Relaxed crystal structures

K2NiP2 (Cmcm), relaxed in r2SCANh:
{"group": "Cmcm", "cell": {"a": 6.409, "b": 13.673, "c": 5.562}, "sites": [["K", "4c", 0, 0.2124, 0.25], ["K", "4c", 0, 0.5845, 0.25], ["Ni", "4a", 0, 0, 0], ["P", "8g", 0.1692, 0.8998, 0.25]]}

Cs2NiAs2 (Cmcm), relaxed in r2SCAN:
{"group": "Cmcm", "cell": {"a": 7.208, "b": 14.65, "c": 6.132}, "sites": [["Cs", "4c", 0, 0.2082, 0.25], ["Cs", "4c", 0, 0.5945, 0.25], ["Ni", "4a", 0, 0, 0], ["As", "8g", 0.1672, 0.9106, 0.25]]}

K2NiAs2 (Cmcm), relaxed in r2SCAN:
{"group": "Cmcm", "cell": {"a": 6.607, "b": 13.933, "c": 5.72}, "sites": [["K", "4c", 0, 0.2078, 0.25], ["K", "4c", 0, 0.5889, 0.25], ["Ni", "4a", 0, 0, 0], ["As", "8g", 0.1831, 0.8988, 0.25]]}

Ni3In7 (Im-3m), relaxed in r2SCAN:
{"group": "Im-3m", "cell": {"a": 9.184}, "sites": [["Ni", "12e", 0.3552, 0, 0], ["In", "12d", 0.25, 0, 0.5], ["In", "16f", 0.1607, 0.1607, 0.1607]]}

Zr3Ni3Sb4 (I-43d), relaxed in r2SCAN:
{"group": "I-43d", "cell": {"a": 9.096}, "sites": [["Zr", "12a", 0.375, 0, 0.25], ["Ni", "12b", 0.875, 0, 0.25], ["Sb", "16c", 0.0812, 0.0812, 0.0812]]}

Zr3Ni3Sb4 (I-43d), relaxed in r2SCANh:
{"group": "I-43d", "cell": {"a": 9.066}, "sites": [["Zr", "12a", 0.375, 0, 0.25], ["Ni", "12b", 0.875, 0, 0.25], ["Sb", "16c", 0.0809, 0.0809, 0.0809]]}
